Relaxed surfaces of FeRe2Rh8Ni12B6 (Fm-3m)

Miller indices refer to the conventional cell with roughly a = 10.8 Å. A slab's termination, or an adsorbate's site, needn't be the most stable one. Unless it was free, the lattice is the bulk crystal's, which may come from another functional.

A (111) slab (12 B, 2 Fe, 24 Ni, 4 Re and 16 Rh atoms, net moment 17.6 μB), relaxed in r2SCAN:
58
Lattice="7.6503 0 0 -3.8251 6.6253 0 0 0 25.4777" pbc="T T F"
Rh -1.895 3.323 7.285
Rh 1.895 3.323 7.285
Rh 0 6.605 7.285
Ni 1.246 0.719 7.65
Ni 6.404 0.719 7.65
Ni 3.825 5.186 7.65
B 0 2.399 7.846
B -1.747 5.426 7.846
B 1.747 5.426 7.846
Re 3.825 2.208 8.059
Rh 0 4.417 8.768
Ni -1.257 2.2 9.62
Ni 1.257 2.2 9.62
Ni -2.548 4.437 9.62
Ni 2.548 4.437 9.62
Ni -1.291 6.613 9.62
Ni 1.291 6.613 9.62
Fe 0 0 9.672
Rh 3.825 2.208 10.44
Re 0 4.417 11.159
B 2.03 1.172 11.279
B 5.62 1.172 11.279
B 3.825 4.281 11.279
Ni 0 1.472 11.692
Ni -2.55 5.889 11.692
Ni 2.55 5.889 11.692
Rh 3.825 0.035 11.972
Rh 1.943 3.295 11.972
Rh 5.708 3.295 11.972
Rh 1.943 1.122 13.506
Rh 5.708 1.122 13.506
Rh 3.825 4.382 13.506
Ni 0 2.945 13.786
Ni -1.275 5.153 13.786
Ni 1.275 5.153 13.786
B 3.825 0.136 14.198
B 2.03 3.245 14.198
B 5.62 3.245 14.198
Re 0 0 14.319
Rh 3.825 2.208 15.037
Fe 0 4.417 15.805
Ni -1.257 2.217 15.858
Ni 1.257 2.217 15.858
Ni -2.534 4.429 15.858
Ni 2.534 4.429 15.858
Ni -1.277 6.605 15.858
Ni 1.277 6.605 15.858
Rh 0 0 16.71
Re 3.825 2.208 17.419
B 0 2.018 17.631
B -2.078 5.617 17.631
B 2.078 5.617 17.631
Ni -1.246 3.697 17.828
Ni 1.246 3.697 17.828
Ni 0 5.856 17.828
Rh 1.895 1.094 18.193
Rh 5.755 1.094 18.193
Rh 3.825 4.437 18.193

A (111) slab with H2O added as an adsorbate (12 B, 2 Fe, 2 H, 24 Ni, 1 O, 4 Re and 16 Rh atoms, net moment 17.7 μB), relaxed in r2SCAN with the first 29 atoms held:
61
Lattice="7.6503 0 0 -3.8251 6.6253 0 0 0 25.4777" pbc="T T F"
Rh -1.895 3.323 6.035
Rh 1.895 3.323 6.035
Rh 0 6.605 6.035
Ni 1.246 0.719 6.4
Ni 6.404 0.719 6.4
Ni 3.825 5.186 6.4
B 0 2.399 6.596
B -1.747 5.426 6.596
B 1.747 5.426 6.596
Re 3.825 2.208 6.809
Rh 0 4.417 7.518
Fe 0 0 8.422
Ni -1.257 2.2 8.37
Ni 1.257 2.2 8.37
Ni -2.548 4.437 8.37
Ni 2.548 4.437 8.37
Ni -1.291 6.613 8.37
Ni 1.291 6.613 8.37
Rh 3.825 2.208 9.19
Re 0 4.417 9.909
B 2.03 1.172 10.029
B 5.62 1.172 10.029
B 3.825 4.281 10.029
Ni 0 1.472 10.442
Ni -2.55 5.889 10.442
Ni 2.55 5.889 10.442
Rh 3.825 0.035 10.722
Rh 1.943 3.295 10.722
Rh 5.708 3.295 10.722
Rh 1.941 1.121 12.256
Rh 5.71 1.121 12.256
Rh 3.825 4.382 12.253
Ni 0 2.943 12.546
Ni -1.274 5.151 12.532
Ni 1.273 5.151 12.532
B 3.825 0.136 12.946
B 2.034 3.251 12.951
B 5.617 3.251 12.951
Re 3.825 6.618 13.078
Rh 3.825 2.207 13.786
Ni -1.255 2.219 14.607
Ni 1.255 2.219 14.607
Ni -2.546 4.436 14.616
Fe 0 4.42 14.559
Ni 2.545 4.436 14.615
Ni -1.278 6.606 14.597
Ni 1.278 6.606 14.597
Rh 0 -0.001 15.468
Re 3.825 2.287 16.171
B 0 2.043 16.388
B -2.073 5.632 16.381
B 2.073 5.632 16.381
Ni -1.246 3.714 16.585
Ni 1.246 3.714 16.584
Ni 0 5.872 16.572
Rh 1.907 1.121 16.914
Rh 5.743 1.121 16.914
Rh 3.825 4.49 17.025
H 3.061 3.403 19.278
H 4.591 3.41 19.283
O 3.823 3.998 19.252

A (111) slab with NH3 added as an adsorbate (12 B, 2 Fe, 3 H, 1 N, 24 Ni, 4 Re and 16 Rh atoms, net moment 17.6 μB), relaxed in r2SCAN with the first 29 atoms held:
62
Lattice="7.6503 0 0 -3.8251 6.6253 0 0 0 25.4777" pbc="T T F"
Rh -1.895 3.323 6.035
Rh 1.895 3.323 6.035
Rh 0 6.605 6.035
Ni 1.246 0.719 6.4
Ni 6.404 0.719 6.4
Ni 3.825 5.186 6.4
B 0 2.399 6.596
B -1.747 5.426 6.596
B 1.747 5.426 6.596
Re 3.825 2.208 6.809
Rh 0 4.417 7.518
Fe 0 0 8.422
Ni -1.257 2.2 8.37
Ni 1.257 2.2 8.37
Ni -2.548 4.437 8.37
Ni 2.548 4.437 8.37
Ni -1.291 6.613 8.37
Ni 1.291 6.613 8.37
Rh 3.825 2.208 9.19
Re 0 4.417 9.909
B 2.03 1.172 10.029
B 5.62 1.172 10.029
B 3.825 4.281 10.029
Ni 0 1.472 10.442
Ni -2.55 5.889 10.442
Ni 2.55 5.889 10.442
Rh 3.825 0.035 10.722
Rh 1.943 3.295 10.722
Rh 5.708 3.295 10.722
Rh 1.943 1.121 12.256
Rh 5.705 1.123 12.254
Rh 3.826 4.382 12.256
Ni -0.001 2.948 12.532
Ni -1.276 5.154 12.545
Ni 1.271 5.152 12.532
B 2.031 3.244 12.948
B 3.832 0.136 12.953
B 5.623 3.239 12.953
Re 7.644 0.004 13.069
Rh 3.823 2.21 13.793
Ni -1.255 2.203 14.614
Ni 1.258 2.217 14.596
Ni -2.529 4.426 14.607
Fe 0.001 4.416 14.565
Ni 2.534 4.427 14.596
Ni -1.273 6.603 14.607
Ni 1.289 6.611 14.614
Rh -0.001 0 15.454
Re 3.881 2.176 16.183
B 0.016 2.017 16.381
B -2.052 5.602 16.383
B 2.086 5.603 16.381
Ni -1.232 3.689 16.586
Ni 1.265 3.686 16.579
Ni 0.015 5.848 16.586
Rh 1.913 1.087 16.914
Rh 3.84 4.425 16.914
Rh 5.795 1.071 17.011
N 5.606 1.18 19.177
H 4.748 1.675 19.392
H 5.559 0.252 19.58
H 6.386 1.685 19.58
